Relaxed crystal structures

BaSr3HfTiO8 (Amm2), relaxed in r2SCAN:
{"group": "Amm2", "cell": {"a": 5.67, "b": 5.678, "c": 12.843}, "sites": [["Hf", "2a", 0, 0, 0], ["Ti", "2b", 0.5, 0, 0.4989], ["Sr", "2a", 0, 0, 0.3545], ["Sr", "2a", 0, 0, 0.6429], ["Ba", "2b", 0.5, 0, 0.8477], ["Sr", "2b", 0.5, 0, 0.1447], ["O", "8f", 0.254, 0.258, 0.0008], ["O", "2a", 0, 0, 0.1634], ["O", "2a", 0, 0, 0.8363], ["O", "2b", 0.5, 0, 0.6502], ["O", "2b", 0.5, 0, 0.3418]]}

BaSrScO3Cl (P-421m), relaxed in r2SCAN:
{"group": "P-42_1m", "cell": {"a": 5.899, "c": 14.504}, "sites": [["Ba", "4e", 0.2503, 0.7503, 0.6559], ["Sr", "4e", 0.267, 0.767, 0.9069], ["Sc", "4e", 0.2495, 0.7495, 0.202], ["O", "4d", 0, 0, 0.2231], ["O", "2c", 0, 0.5, 0.2323], ["O", "2c", 0, 0.5, 0.7847], ["Cl", "4e", 0.2517, 0.7517, 0.4214], ["O", "4e", 0.2132, 0.7132, 0.0695]]}
